Relaxed structures from a DFT study of the hcp Ru(0001) / C11b Re2Al(103) junction

They can include metastable forms and reference structures, such as a clean host or a free molecule. Learned potentials proposed many of the starting structures, and made any amorphous part.

The stack (Al30Re60Ru90), relaxed in r2SCAN under constraints:
180
Lattice="8.0235 0 0 2.4354 14.4174 0 0 0 33" pbc="T T F"
Ru 2.645 1.596 6.5
Ru 5.32 1.596 6.5
Ru 7.994 1.596 6.5
Ru 1.268 3.998 6.5
Ru 3.942 3.998 6.5
Ru 6.617 3.998 6.5
Ru 2.565 6.401 6.5
Ru 5.24 6.401 6.5
Ru 7.914 6.401 6.5
Ru 3.863 8.804 6.5
Ru 6.537 8.804 6.5
Ru 9.212 8.804 6.5
Ru 2.486 11.207 6.5
Ru 5.16 11.207 6.5
Ru 7.835 11.207 6.5
Ru 3.783 13.61 6.5
Ru 6.458 13.61 6.5
Ru 9.132 13.61 6.5
Ru 0.003 0.006 8.623
Ru 2.677 0.006 8.623
Ru 5.352 0.006 8.623
Ru 1.3 2.409 8.623
Ru 3.975 2.409 8.623
Ru 6.649 2.409 8.623
Ru 2.598 4.812 8.623
Ru 5.272 4.812 8.623
Ru 7.947 4.812 8.623
Ru 1.221 7.215 8.623
Ru 3.895 7.215 8.623
Ru 6.57 7.215 8.623
Ru 2.518 9.618 8.623
Ru 5.192 9.618 8.623
Ru 7.867 9.618 8.623
Ru 3.815 12.021 8.623
Ru 6.49 12.021 8.623
Ru 9.164 12.021 8.623
Ru 2.644 1.586 10.723
Ru 5.315 1.594 10.731
Ru 7.998 1.59 10.72
Ru 1.256 4.004 10.746
Ru 3.929 4.005 10.738
Ru 6.532 8.794 10.748
Ru 2.498 11.192 10.743
Ru 5.161 11.193 10.739
Ru 7.84 11.196 10.724
Ru 3.801 13.592 10.727
Ru 6.462 13.596 10.726
Ru 9.149 13.597 10.71
Ru 6.597 4.015 10.759
Ru 2.549 6.409 10.758
Ru 5.225 6.401 10.756
Ru 7.898 6.413 10.768
Ru 3.855 8.801 10.751
Ru 9.208 8.805 10.759
Ru 1.285 2.382 12.826
Ru 3.944 2.414 12.828
Ru 6.656 2.395 12.818
Ru 6.509 12.007 12.836
Ru 9.185 12.003 12.827
Ru 2.47 14.394 12.803
Ru 5.139 14.41 12.848
Ru 7.825 14.39 12.797
Ru 2.559 4.816 12.852
Ru 5.216 4.822 12.891
Ru 7.925 4.803 12.88
Ru 3.861 7.22 12.879
Ru 6.516 7.212 12.923
Ru 9.224 7.219 12.918
Ru 2.538 9.619 12.908
Ru 5.188 9.611 12.878
Ru 7.85 9.618 12.886
Ru 3.852 12.021 12.886
Ru 2.658 1.571 14.919
Ru 5.317 1.646 14.856
Ru 7.857 11.253 14.934
Ru 9.208 13.601 14.88
Ru 7.962 1.555 14.957
Ru 1.169 3.913 15.007
Ru 3.897 3.907 14.967
Ru 6.545 3.986 14.963
Ru 7.794 6.351 14.98
Ru 9.162 8.886 14.97
Ru 2.477 11.272 14.985
Ru 3.821 13.659 14.982
Ru 6.554 13.663 14.969
Ru 5.177 6.34 15.119
Ru 2.453 6.377 15.059
Ru 3.835 8.832 15.085
Ru 6.542 8.803 15.066
Ru 5.214 11.263 15.059
Re 5.82 0.28 17.06
Re 6.577 12.275 17.147
Al 9.292 12.284 17.143
Al 0.518 0.283 17.17
Re 3.255 0.28 17.215
Al 2.362 2.738 17.184
Re 5.087 2.751 17.208
Re 7.702 2.767 17.175
Re 1.452 5.149 17.205
Al 4.138 5.129 17.215
Re 6.823 5.168 17.248
Re 3.25 7.495 17.228
Al 5.931 7.545 17.235
Re 8.647 7.535 17.202
Re 2.384 9.871 17.235
Re 4.951 9.879 17.211
Al 7.659 9.931 17.174
Re 4.016 12.259 17.231
Re 4.245 1.435 19.326
Al 6.934 1.416 19.322
Al 7.636 13.441 19.34
Re 1.601 1.428 19.368
Al 0.7 3.844 19.387
Re 3.388 3.837 19.396
Re 6.031 3.844 19.375
Al 2.454 6.242 19.412
Re 5.151 6.241 19.421
Re 7.791 6.258 19.387
Re 1.513 8.642 19.392
Al 4.202 8.644 19.422
Re 6.905 8.652 19.412
Re 3.235 11.038 19.397
Al 5.924 11.049 19.397
Re 8.621 11.046 19.389
Re 2.298 13.438 19.369
Re 4.941 13.441 19.364
Re 0.838 0.153 21.541
Al 3.533 0.156 21.547
Al 5.273 2.55 21.548
Re 2.579 2.552 21.54
Re 6.223 0.156 21.564
Re 7.966 2.553 21.574
Re 1.7 4.958 21.589
Re 4.341 4.957 21.56
Al 7.033 4.961 21.561
Re 3.449 7.362 21.595
Re 6.092 7.371 21.564
Al 8.78 7.367 21.57
Al 2.498 9.77 21.574
Re 5.193 9.77 21.594
Re 7.835 9.777 21.562
Al 4.235 12.175 21.569
Re 6.929 12.175 21.58
Re 9.567 12.173 21.555
Re 7.195 1.278 23.735
Re 0.915 3.681 23.735
Re 2.658 6.084 23.735
Re 4.401 8.487 23.735
Re 6.144 10.89 23.735
Re 7.887 13.292 23.735
Al 1.863 1.278 23.753
Re 4.554 1.278 23.771
Al 3.606 3.681 23.753
Re 6.298 3.681 23.771
Al 5.349 6.084 23.753
Re 8.041 6.084 23.771
Re 1.76 8.487 23.771
Al 7.093 8.487 23.753
Re 3.504 10.89 23.771
Al 8.836 10.89 23.753
Al 2.555 13.293 23.753
Re 5.247 13.293 23.771
Re 3.77 0.001 25.923
Al 6.462 0.001 25.941
Re 5.514 2.403 25.923
Al 8.205 2.404 25.941
Al 1.925 4.807 25.941
Re 7.257 4.806 25.923
Al 3.668 7.209 25.941
Re 9 7.209 25.923
Re 2.72 9.612 25.923
Al 5.411 9.612 25.941
Re 4.463 12.015 25.923
Al 7.154 12.015 25.941
Re 1.13 0.001 25.959
Re 2.873 2.404 25.959
Re 4.616 4.807 25.959
Re 6.359 7.21 25.959
Re 8.102 9.613 25.959
Re 9.845 12.015 25.959

The stack (Al30Re60Ru90), relaxed in r2SCAN under constraints:
180
Lattice="8.0235 0 0 2.4354 14.4174 0 0 0 33" pbc="T T F"
Ru 2.645 1.596 6.5
Ru 5.32 1.596 6.5
Ru 7.994 1.596 6.5
Ru 1.268 3.998 6.5
Ru 3.942 3.998 6.5
Ru 6.617 3.998 6.5
Ru 2.565 6.401 6.5
Ru 5.24 6.401 6.5
Ru 7.914 6.401 6.5
Ru 3.863 8.804 6.5
Ru 6.537 8.804 6.5
Ru 9.212 8.804 6.5
Ru 2.486 11.207 6.5
Ru 5.16 11.207 6.5
Ru 7.835 11.207 6.5
Ru 3.783 13.61 6.5
Ru 6.458 13.61 6.5
Ru 9.132 13.61 6.5
Ru 0.003 0.006 8.623
Ru 2.677 0.006 8.623
Ru 5.352 0.006 8.623
Ru 1.3 2.409 8.623
Ru 3.975 2.409 8.623
Ru 6.649 2.409 8.623
Ru 2.598 4.812 8.623
Ru 5.272 4.812 8.623
Ru 7.947 4.812 8.623
Ru 1.221 7.215 8.623
Ru 3.895 7.215 8.623
Ru 6.57 7.215 8.623
Ru 2.518 9.618 8.623
Ru 5.192 9.618 8.623
Ru 7.867 9.618 8.623
Ru 3.815 12.021 8.623
Ru 6.49 12.021 8.623
Ru 9.164 12.021 8.623
Ru 2.637 1.596 10.732
Ru 7.981 1.603 10.746
Ru 1.263 4 10.744
Ru 3.945 3.995 10.735
Ru 2.571 6.395 10.739
Ru 5.251 6.395 10.729
Ru 7.927 6.387 10.749
Ru 3.868 8.802 10.738
Ru 6.55 8.798 10.725
Ru 9.222 8.788 10.733
Ru 2.485 11.202 10.74
Ru 5.153 11.209 10.737
Ru 7.834 11.207 10.715
Ru 3.77 13.608 10.727
Ru 6.445 13.616 10.745
Ru 9.12 13.618 10.732
Ru 5.313 1.595 10.754
Ru 6.622 3.99 10.754
Ru 3.919 7.201 12.85
Ru 6.597 7.201 12.847
Ru 2.537 9.604 12.849
Ru 5.216 9.606 12.835
Ru 7.89 9.613 12.846
Ru 6.475 12.024 12.84
Ru 9.142 12.035 12.833
Ru 2.642 0.015 12.856
Ru 5.321 0.006 12.885
Ru 7.987 0.014 12.851
Ru 1.28 2.409 12.854
Ru 3.956 2.411 12.866
Ru 6.639 2.402 12.911
Ru 2.601 4.803 12.854
Ru 5.282 4.803 12.865
Ru 7.96 4.799 12.919
Ru 1.249 7.197 12.881
Ru 3.791 12.023 12.869
Ru 3.936 4.011 14.946
Ru 5.285 6.392 14.928
Ru 6.598 8.782 14.927
Ru 5.149 11.196 14.944
Ru 7.819 11.203 14.917
Ru 3.71 13.634 14.95
Ru 2.589 1.612 14.954
Ru 5.247 1.608 15.017
Ru 6.588 3.999 15.02
Ru 2.621 6.394 15.037
Ru 7.939 6.417 15.012
Ru 3.932 8.781 14.974
Ru 9.24 8.782 14.969
Ru 2.44 11.22 14.978
Ru 6.377 13.599 14.983
Ru 9.076 13.604 14.999
Ru 7.958 1.576 15.08
Ru 1.28 3.983 15.077
Al 3.765 12.066 17.006
Al 2.443 0.064 17.082
Al 3.832 2.462 17.127
Al 5.301 4.86 17.147
Re 2.776 9.625 17.109
Al 8.068 9.616 17.101
Re 5.392 9.654 17.083
Re 6.479 12.008 17.12
Re 9.098 11.976 17.12
Re 1.138 2.453 17.214
Re 2.6 4.883 17.184
Re 1.494 7.281 17.225
Re 4.076 7.278 17.151
Al 6.76 7.264 17.161
Re 7.623 14.368 17.183
Re 10.214 14.404 17.195
Re 6.58 2.345 17.253
Re 8.042 4.818 17.251
Re 4.333 10.805 19.27
Re 6.114 13.238 19.327
Re 2.871 1.239 19.406
Re 5.519 1.212 19.405
Al 1.91 3.64 19.429
Re 4.6 3.601 19.4
Re 7.24 3.613 19.417
Al 3.582 5.998 19.411
Re 6.267 5.994 19.399
Re 8.909 5.998 19.409
Re 2.57 8.381 19.392
Al 5.258 8.369 19.41
Re 7.957 8.387 19.426
Al 7.045 10.795 19.381
Re 9.741 10.791 19.416
Al 8.794 13.203 19.433
Re 3.485 13.252 19.372
Al 8.209 1.262 19.46
Al 3.634 9.54 21.53
Re 2.682 11.943 21.544
Al 5.356 11.928 21.526
Re 4.443 14.352 21.544
Re 1.139 2.338 21.613
Re 3.777 2.333 21.571
Al 6.47 2.34 21.592
Re 2.873 4.731 21.61
Re 5.507 4.73 21.575
Al 8.201 4.739 21.593
Al 1.896 7.13 21.582
Re 4.592 7.129 21.606
Re 7.224 7.126 21.581
Re 6.32 9.535 21.585
Re 8.959 9.531 21.582
Re 8.052 11.936 21.584
Al 7.125 14.339 21.567
Re 9.822 14.344 21.593
Re 0.332 1.045 23.748
Re 2.075 3.448 23.748
Re 3.818 5.851 23.748
Re 5.561 8.254 23.748
Re 7.304 10.657 23.748
Re 9.048 13.06 23.748
Al 3.023 1.045 23.766
Re 5.714 1.046 23.784
Al 4.766 3.448 23.766
Re 7.458 3.449 23.784
Re 1.177 5.851 23.784
Al 6.509 5.851 23.766
Re 2.92 8.254 23.784
Al 8.253 8.254 23.766
Al 1.972 10.657 23.766
Re 4.664 10.657 23.784
Al 3.715 13.06 23.766
Re 6.407 13.06 23.784
Re 6.674 2.171 25.936
Re 8.417 4.574 25.936
Re 2.136 6.977 25.936
Re 3.88 9.379 25.936
Re 5.623 11.782 25.936
Re 7.366 14.185 25.936
Al 1.342 2.171 25.953
Re 4.033 2.171 25.971
Al 3.085 4.574 25.953
Re 5.776 4.574 25.971
Al 4.828 6.977 25.953
Re 7.519 6.977 25.971
Al 6.571 9.38 25.953
Re 9.262 9.38 25.971
Re 2.982 11.783 25.971
Al 8.314 11.783 25.953
Re 4.725 14.186 25.971
Al 10.057 14.185 25.953

The stack (Al30Re60Ru90), relaxed in r2SCAN under constraints:
180
Lattice="8.0235 0 0 2.4354 14.4174 0 0 0 33" pbc="T T F"
Ru 2.645 1.596 6.5
Ru 5.32 1.596 6.5
Ru 7.994 1.596 6.5
Ru 1.268 3.998 6.5
Ru 3.942 3.998 6.5
Ru 6.617 3.998 6.5
Ru 2.565 6.401 6.5
Ru 5.24 6.401 6.5
Ru 7.914 6.401 6.5
Ru 3.863 8.804 6.5
Ru 6.537 8.804 6.5
Ru 9.212 8.804 6.5
Ru 2.486 11.207 6.5
Ru 5.16 11.207 6.5
Ru 7.835 11.207 6.5
Ru 3.783 13.61 6.5
Ru 6.458 13.61 6.5
Ru 9.132 13.61 6.5
Ru 0.003 0.006 8.623
Ru 2.677 0.006 8.623
Ru 5.352 0.006 8.623
Ru 1.3 2.409 8.623
Ru 3.975 2.409 8.623
Ru 6.649 2.409 8.623
Ru 2.598 4.812 8.623
Ru 5.272 4.812 8.623
Ru 7.947 4.812 8.623
Ru 1.221 7.215 8.623
Ru 3.895 7.215 8.623
Ru 6.57 7.215 8.623
Ru 2.518 9.618 8.623
Ru 5.192 9.618 8.623
Ru 7.867 9.618 8.623
Ru 3.815 12.021 8.623
Ru 6.49 12.021 8.623
Ru 9.164 12.021 8.623
Ru 5.307 1.594 10.736
Ru 7.985 1.604 10.732
Ru 6.603 4.009 10.747
Ru 7.91 6.399 10.746
Ru 3.869 8.791 10.733
Ru 9.216 8.792 10.737
Ru 2.491 11.193 10.722
Ru 5.177 11.191 10.712
Ru 7.847 11.193 10.733
Ru 3.787 13.602 10.725
Ru 6.467 13.598 10.716
Ru 9.131 13.599 10.724
Ru 2.632 1.606 10.759
Ru 1.255 4.005 10.758
Ru 3.93 4.005 10.778
Ru 2.562 6.392 10.759
Ru 5.234 6.404 10.769
Ru 6.545 8.795 10.753
Ru 8.014 0.001 12.802
Ru 6.611 2.405 12.832
Ru 3.852 11.978 12.8
Ru 6.521 11.999 12.824
Ru 9.19 12.01 12.836
Ru 5.132 14.4 12.815
Ru 7.774 14.402 12.83
Ru 1.271 2.423 12.863
Ru 3.958 2.386 12.874
Ru 2.565 4.8 12.929
Ru 5.252 4.811 12.902
Ru 7.918 4.821 12.881
Ru 1.217 7.205 12.884
Ru 3.887 7.214 12.908
Ru 6.581 7.222 12.898
Ru 2.537 9.6 12.852
Ru 5.215 9.614 12.852
Ru 7.897 9.623 12.871
Ru 3.786 13.624 14.837
Ru 7.959 1.534 14.878
Ru 2.54 11.251 14.923
Ru 5.204 11.252 14.915
Ru 9.167 13.614 14.922
Ru 5.299 1.53 15.007
Ru 2.526 1.553 15.037
Ru 6.542 3.92 14.982
Ru 7.892 6.441 15.011
Ru 5.186 6.452 15.014
Ru 3.894 8.857 14.985
Ru 6.551 8.895 15.011
Ru 9.233 8.851 14.999
Ru 7.889 11.276 15.01
Ru 6.449 13.602 14.953
Ru 1.187 3.949 15.089
Ru 3.819 3.928 15.067
Ru 2.566 6.399 15.103
Re 1.034 0.366 17.12
Al 6.326 0.347 17.17
Re 3.586 0.39 17.238
Al 8.055 2.719 17.176
Re 2.744 2.798 17.222
Al 1.842 5.143 17.238
Re 7.168 5.113 17.214
Re 4.525 5.184 17.19
Al 3.592 7.539 17.201
Re 6.291 7.505 17.184
Re 8.931 7.489 17.222
Re 2.564 9.883 17.188
Al 5.265 9.911 17.159
Re 7.966 9.865 17.188
Re 4.228 12.328 17.169
Al 6.952 12.317 17.175
Re 9.638 12.278 17.162
Re 5.295 2.781 17.264
Re 3.328 11.208 19.342
Al 2.395 13.616 19.333
Re 5.088 13.609 19.33
Al 1.713 1.6 19.379
Re 4.407 1.615 19.394
Re 7.046 1.604 19.384
Re 0.78 4.004 19.408
Al 3.49 4.033 19.412
Re 6.175 4.022 19.386
Re 2.532 6.419 19.416
Al 5.228 6.427 19.402
Re 7.918 6.405 19.382
Re 1.613 8.807 19.381
Re 4.252 8.82 19.395
Al 6.942 8.81 19.394
Re 5.966 11.216 19.379
Al 8.659 11.206 19.376
Re 7.725 13.626 19.372
Re 6.092 0.474 21.545
Al 4.086 12.488 21.543
Re 6.783 12.491 21.538
Re 0.709 0.469 21.571
Al 3.396 0.467 21.557
Re 2.461 2.876 21.587
Al 5.159 2.885 21.57
Re 7.844 2.873 21.556
Re 1.566 5.28 21.564
Re 4.208 5.289 21.592
Al 6.903 5.288 21.567
Re 3.303 7.693 21.566
Re 5.942 7.692 21.589
Al 8.635 7.688 21.563
Al 2.345 10.094 21.555
Re 5.037 10.093 21.552
Re 7.675 10.093 21.586
Re 9.421 12.494 21.574
Re 1.493 1.757 23.735
Re 3.236 4.16 23.735
Re 4.979 6.563 23.735
Re 6.722 8.966 23.735
Re 8.465 11.369 23.735
Re 10.209 13.772 23.735
Re 4.134 1.757 23.771
Al 6.825 1.757 23.753
Re 5.877 4.16 23.771
Al 8.568 4.16 23.753
Al 2.288 6.563 23.753
Re 7.62 6.563 23.771
Al 4.031 8.966 23.753
Re 9.363 8.966 23.771
Re 3.083 11.369 23.771
Al 5.774 11.369 23.753
Re 4.826 13.771 23.771
Al 7.517 13.772 23.753
Al 0.483 0.632 25.941
Re 3.175 0.632 25.923
Al 2.226 3.035 25.941
Re 4.918 3.035 25.923
Al 3.97 5.437 25.941
Re 6.661 5.438 25.923
Al 5.713 7.84 25.941
Re 8.404 7.84 25.923
Re 2.124 10.243 25.923
Al 7.456 10.243 25.941
Re 3.867 12.646 25.923
Al 9.199 12.646 25.941
Re 5.815 0.631 25.959
Re 7.559 3.034 25.959
Re 1.278 5.437 25.959
Re 3.021 7.84 25.959
Re 4.764 10.243 25.959
Re 6.508 12.646 25.959

The stack (Al30Re60Ru89), relaxed in r2SCAN under constraints:
179
Lattice="8.0235 0 0 2.4354 14.4174 0 0 0 33" pbc="T T F"
Ru 2.645 1.596 6.5
Ru 5.32 1.596 6.5
Ru 7.994 1.596 6.5
Ru 1.268 3.998 6.5
Ru 3.942 3.998 6.5
Ru 6.617 3.998 6.5
Ru 2.565 6.401 6.5
Ru 5.24 6.401 6.5
Ru 7.914 6.401 6.5
Ru 3.863 8.804 6.5
Ru 6.537 8.804 6.5
Ru 9.212 8.804 6.5
Ru 2.486 11.207 6.5
Ru 5.16 11.207 6.5
Ru 7.835 11.207 6.5
Ru 3.783 13.61 6.5
Ru 6.458 13.61 6.5
Ru 9.132 13.61 6.5
Ru 0.003 0.006 8.623
Ru 2.677 0.006 8.623
Ru 5.352 0.006 8.623
Ru 1.3 2.409 8.623
Ru 3.975 2.409 8.623
Ru 6.649 2.409 8.623
Ru 2.598 4.812 8.623
Ru 5.272 4.812 8.623
Ru 7.947 4.812 8.623
Ru 1.221 7.215 8.623
Ru 3.895 7.215 8.623
Ru 6.57 7.215 8.623
Ru 2.518 9.618 8.623
Ru 5.192 9.618 8.623
Ru 7.867 9.618 8.623
Ru 3.815 12.021 8.623
Ru 6.49 12.021 8.623
Ru 9.164 12.021 8.623
Ru 2.625 1.603 10.749
Ru 5.303 1.602 10.744
Ru 3.931 4.003 10.746
Ru 5.239 6.398 10.742
Ru 7.919 6.394 10.735
Ru 3.878 8.797 10.736
Ru 6.546 8.796 10.74
Ru 9.231 8.798 10.717
Ru 2.505 11.195 10.72
Ru 5.176 11.191 10.718
Ru 7.849 11.2 10.731
Ru 3.779 13.597 10.73
Ru 6.452 13.602 10.723
Ru 9.123 13.612 10.735
Ru 7.973 1.613 10.768
Ru 1.257 4.007 10.759
Ru 6.607 3.996 10.752
Ru 2.569 6.398 10.756
Ru 5.299 0.03 12.839
Ru 7.921 9.605 12.825
Ru 2.564 9.657 12.834
Ru 3.819 11.946 12.824
Ru 6.505 12.023 12.823
Ru 9.235 11.991 12.803
Ru 5.083 14.396 12.816
Ru 10.447 14.411 12.841
Ru 1.278 2.398 12.896
Ru 3.929 2.416 12.852
Ru 6.585 2.417 12.899
Ru 2.597 4.808 12.911
Ru 5.252 4.82 12.873
Ru 7.908 4.82 12.907
Ru 1.232 7.213 12.862
Ru 3.929 7.21 12.885
Ru 6.586 7.21 12.859
Ru 5.241 9.625 12.884
Ru 9.307 8.863 14.899
Ru 7.966 11.246 14.907
Ru 6.43 13.567 14.899
Ru 9.09 13.667 14.877
Ru 2.497 1.424 15.016
Ru 5.241 1.499 15.042
Ru 7.879 1.579 14.968
Ru 1.175 4.013 14.967
Ru 7.941 6.447 15.001
Ru 2.547 6.461 14.96
Ru 3.902 8.848 14.961
Ru 6.648 8.862 15.015
Ru 5.247 11.215 14.967
Ru 3.68 13.499 14.955
Ru 3.869 4.022 15.057
Ru 6.587 3.965 15.106
Ru 5.242 6.464 15.071
Al 2.778 9.887 17.05
Re 9.8 12.302 17.007
Al 9.18 7.503 17.137
Re 8.105 9.878 17.093
Re 1.223 0.342 17.166
Al 3.918 0.319 17.183
Re 6.637 0.348 17.209
Re 3.043 2.706 17.168
Al 5.722 2.728 17.215
Re 8.408 2.748 17.221
Re 2.214 5.089 17.204
Re 4.808 5.081 17.21
Al 7.498 5.138 17.193
Re 3.902 7.452 17.223
Re 6.467 7.475 17.179
Re 5.526 9.863 17.204
Al 4.492 12.305 17.152
Re 7.226 12.305 17.162
Re 3.84 11.016 19.339
Re 6.484 11.03 19.321
Al 9.185 11.028 19.29
Al 2.886 13.405 19.294
Re 5.584 13.432 19.348
Re 8.231 13.435 19.29
Al 2.258 1.431 19.364
Re 4.951 1.425 19.384
Re 7.594 1.432 19.362
Re 1.329 3.837 19.369
Al 4.011 3.827 19.388
Re 6.715 3.831 19.399
Re 3.065 6.229 19.378
Al 5.757 6.234 19.396
Re 8.457 6.238 19.384
Re 2.139 8.632 19.354
Re 4.775 8.624 19.367
Al 7.473 8.638 19.357
Re 1.497 0.139 21.55
Re 4.132 0.137 21.515
Al 6.825 0.134 21.522
Al 0.566 2.548 21.542
Re 5.899 2.546 21.538
Al 2.311 4.955 21.55
Re 7.648 4.959 21.54
Re 1.365 7.364 21.534
Re 3.092 9.758 21.524
Al 5.787 9.762 21.537
Re 8.48 9.763 21.548
Re 2.183 12.159 21.535
Re 4.82 12.154 21.511
Al 7.519 12.157 21.513
Re 3.257 2.546 21.565
Re 5.005 4.951 21.57
Al 4.053 7.359 21.551
Re 6.749 7.359 21.566
Re 2.47 1.268 23.709
Al 5.162 1.268 23.727
Re 7.853 1.268 23.745
Re 1.573 3.671 23.745
Re 4.213 3.671 23.709
Al 6.905 3.671 23.727
Re 3.316 6.074 23.745
Re 5.957 6.074 23.709
Al 8.648 6.074 23.727
Al 2.368 8.477 23.727
Re 5.059 8.477 23.745
Re 7.7 8.477 23.709
Al 4.111 10.88 23.727
Re 6.802 10.88 23.745
Re 9.443 10.879 23.709
Re 3.162 13.282 23.709
Al 5.854 13.283 23.727
Re 8.545 13.283 23.745
Re 0.789 2.393 25.897
Al 3.48 2.394 25.915
Re 6.171 2.394 25.932
Re 2.532 4.796 25.897
Al 5.223 4.796 25.915
Re 7.914 4.797 25.932
Re 1.634 7.2 25.932
Re 4.275 7.199 25.897
Al 6.966 7.199 25.915
Re 3.377 9.602 25.932
Re 6.018 9.602 25.897
Al 8.709 9.602 25.915
Al 2.429 12.005 25.915
Re 5.12 12.005 25.932
Re 7.761 12.005 25.897
Al 4.172 14.408 25.915
Re 6.863 14.408 25.932
Re 9.504 14.408 25.897

The stack (Al30Re60Ru89), relaxed in r2SCAN under constraints:
179
Lattice="8.0235 0 0 2.4354 14.4174 0 0 0 33" pbc="T T F"
Ru 2.645 1.596 6.5
Ru 5.32 1.596 6.5
Ru 7.994 1.596 6.5
Ru 1.268 3.998 6.5
Ru 3.942 3.998 6.5
Ru 6.617 3.998 6.5
Ru 2.565 6.401 6.5
Ru 5.24 6.401 6.5
Ru 7.914 6.401 6.5
Ru 3.863 8.804 6.5
Ru 6.537 8.804 6.5
Ru 9.212 8.804 6.5
Ru 2.486 11.207 6.5
Ru 5.16 11.207 6.5
Ru 7.835 11.207 6.5
Ru 3.783 13.61 6.5
Ru 6.458 13.61 6.5
Ru 9.132 13.61 6.5
Ru 0.003 0.006 8.623
Ru 2.677 0.006 8.623
Ru 5.352 0.006 8.623
Ru 1.3 2.409 8.623
Ru 3.975 2.409 8.623
Ru 6.649 2.409 8.623
Ru 2.598 4.812 8.623
Ru 5.272 4.812 8.623
Ru 7.947 4.812 8.623
Ru 1.221 7.215 8.623
Ru 3.895 7.215 8.623
Ru 6.57 7.215 8.623
Ru 2.518 9.618 8.623
Ru 5.192 9.618 8.623
Ru 7.867 9.618 8.623
Ru 3.815 12.021 8.623
Ru 6.49 12.021 8.623
Ru 9.164 12.021 8.623
Ru 5.306 1.604 10.749
Ru 1.266 3.989 10.735
Ru 6.612 3.994 10.743
Ru 2.577 6.393 10.719
Ru 5.257 6.389 10.733
Ru 7.92 6.39 10.731
Ru 3.875 8.799 10.716
Ru 6.558 8.792 10.732
Ru 9.227 8.8 10.729
Ru 2.481 11.211 10.749
Ru 5.161 11.207 10.726
Ru 7.847 11.207 10.736
Ru 6.443 13.611 10.74
Ru 9.12 13.604 10.741
Ru 2.626 1.61 10.758
Ru 7.979 1.591 10.756
Ru 3.944 3.995 10.751
Ru 3.762 13.611 10.756
Ru 5.301 0.023 12.833
Ru 1.254 7.193 12.815
Ru 3.928 7.193 12.807
Ru 2.571 9.648 12.834
Ru 5.224 9.591 12.807
Ru 7.903 9.615 12.835
Ru 3.804 11.963 12.836
Ru 6.484 12.007 12.818
Ru 7.95 0.012 12.9
Ru 1.253 2.403 12.903
Ru 3.961 2.406 12.908
Ru 6.621 2.413 12.865
Ru 2.59 4.807 12.865
Ru 5.303 4.824 12.894
Ru 7.952 4.807 12.865
Ru 6.617 7.215 12.873
Ru 9.201 12.023 12.873
Ru 5.083 14.41 12.86
Ru 2.611 6.441 14.903
Ru 3.943 8.792 14.9
Ru 9.308 8.869 14.913
Ru 5.195 11.141 14.944
Ru 7.883 11.187 14.908
Ru 3.671 13.594 14.937
Ru 2.505 1.494 14.95
Ru 5.22 1.566 15.045
Ru 1.293 3.996 15.032
Ru 3.914 4.108 14.957
Ru 5.243 6.472 14.979
Ru 8.01 6.473 15.031
Ru 6.604 8.852 14.969
Ru 6.316 13.519 14.976
Ru 9.036 13.587 15.002
Ru 7.933 1.547 15.117
Ru 6.609 4.029 15.065
Re 3.097 9.907 16.999
Al 2.456 5.104 17.144
Re 1.376 7.461 17.106
Al 4.085 7.46 17.139
Re 2.288 12.32 17.075
Re 4.895 12.348 17.127
Re 4.301 0.31 17.176
Al 6.992 0.318 17.22
Re 1.646 0.358 17.201
Al 0.739 2.731 17.211
Re 3.463 2.698 17.163
Re 6.077 2.671 17.203
Re 5.209 5.049 17.216
Re 7.771 5.066 17.175
Re 6.836 7.447 17.21
Al 5.796 9.898 17.154
Re 8.529 9.887 17.164
Al 7.592 12.314 17.151
Al 2.446 8.625 19.285
Re 5.125 8.618 19.336
Re 7.775 8.625 19.328
Al 4.171 11.014 19.297
Re 6.862 11.023 19.338
Re 9.508 11.028 19.274
Re 3.238 13.422 19.285
Al 5.941 13.43 19.349
Re 2.596 1.426 19.352
Al 5.283 1.415 19.382
Re 7.984 1.419 19.391
Re 1.713 3.828 19.381
Re 4.341 3.815 19.359
Al 7.031 3.822 19.386
Re 3.425 6.222 19.357
Re 6.065 6.218 19.37
Al 8.756 6.23 19.359
Re 8.634 13.42 19.352
Al 1.834 0.124 21.512
Re 4.53 0.127 21.55
Re 7.17 0.125 21.516
Re 0.905 2.54 21.531
Al 3.591 2.537 21.533
Re 2.648 4.948 21.529
Al 5.333 4.942 21.539
Re 1.742 7.349 21.54
Re 4.381 7.345 21.521
Al 7.076 7.35 21.532
Re 3.471 9.744 21.526
Re 6.11 9.743 21.508
Al 8.809 9.747 21.503
Al 2.521 12.138 21.495
Re 5.209 12.143 21.534
Re 7.85 12.14 21.503
Re 6.285 2.534 21.559
Re 8.03 4.942 21.555
Re 2.857 1.254 23.732
Re 5.498 1.253 23.696
Al 8.19 1.253 23.714
Al 1.909 3.656 23.714
Re 4.601 3.657 23.732
Re 7.241 3.656 23.696
Al 3.652 6.059 23.714
Re 6.344 6.059 23.732
Re 8.985 6.059 23.696
Re 2.704 8.462 23.696
Al 5.396 8.462 23.714
Re 8.087 8.462 23.732
Re 4.447 10.865 23.696
Al 7.139 10.865 23.714
Re 9.83 10.865 23.732
Re 3.55 13.268 23.732
Re 6.191 13.268 23.696
Al 8.882 13.268 23.714
Re 1.176 2.379 25.92
Re 3.817 2.379 25.884
Al 6.508 2.379 25.902
Re 2.919 4.782 25.92
Re 5.56 4.782 25.884
Al 8.251 4.782 25.902
Al 1.971 7.185 25.902
Re 4.662 7.185 25.92
Re 7.303 7.185 25.884
Al 3.714 9.588 25.902
Re 6.405 9.588 25.92
Re 9.046 9.587 25.884
Re 2.766 11.99 25.884
Al 5.457 11.991 25.902
Re 8.148 11.991 25.92
Re 4.509 14.393 25.884
Al 7.2 14.393 25.902
Re 9.892 14.394 25.92
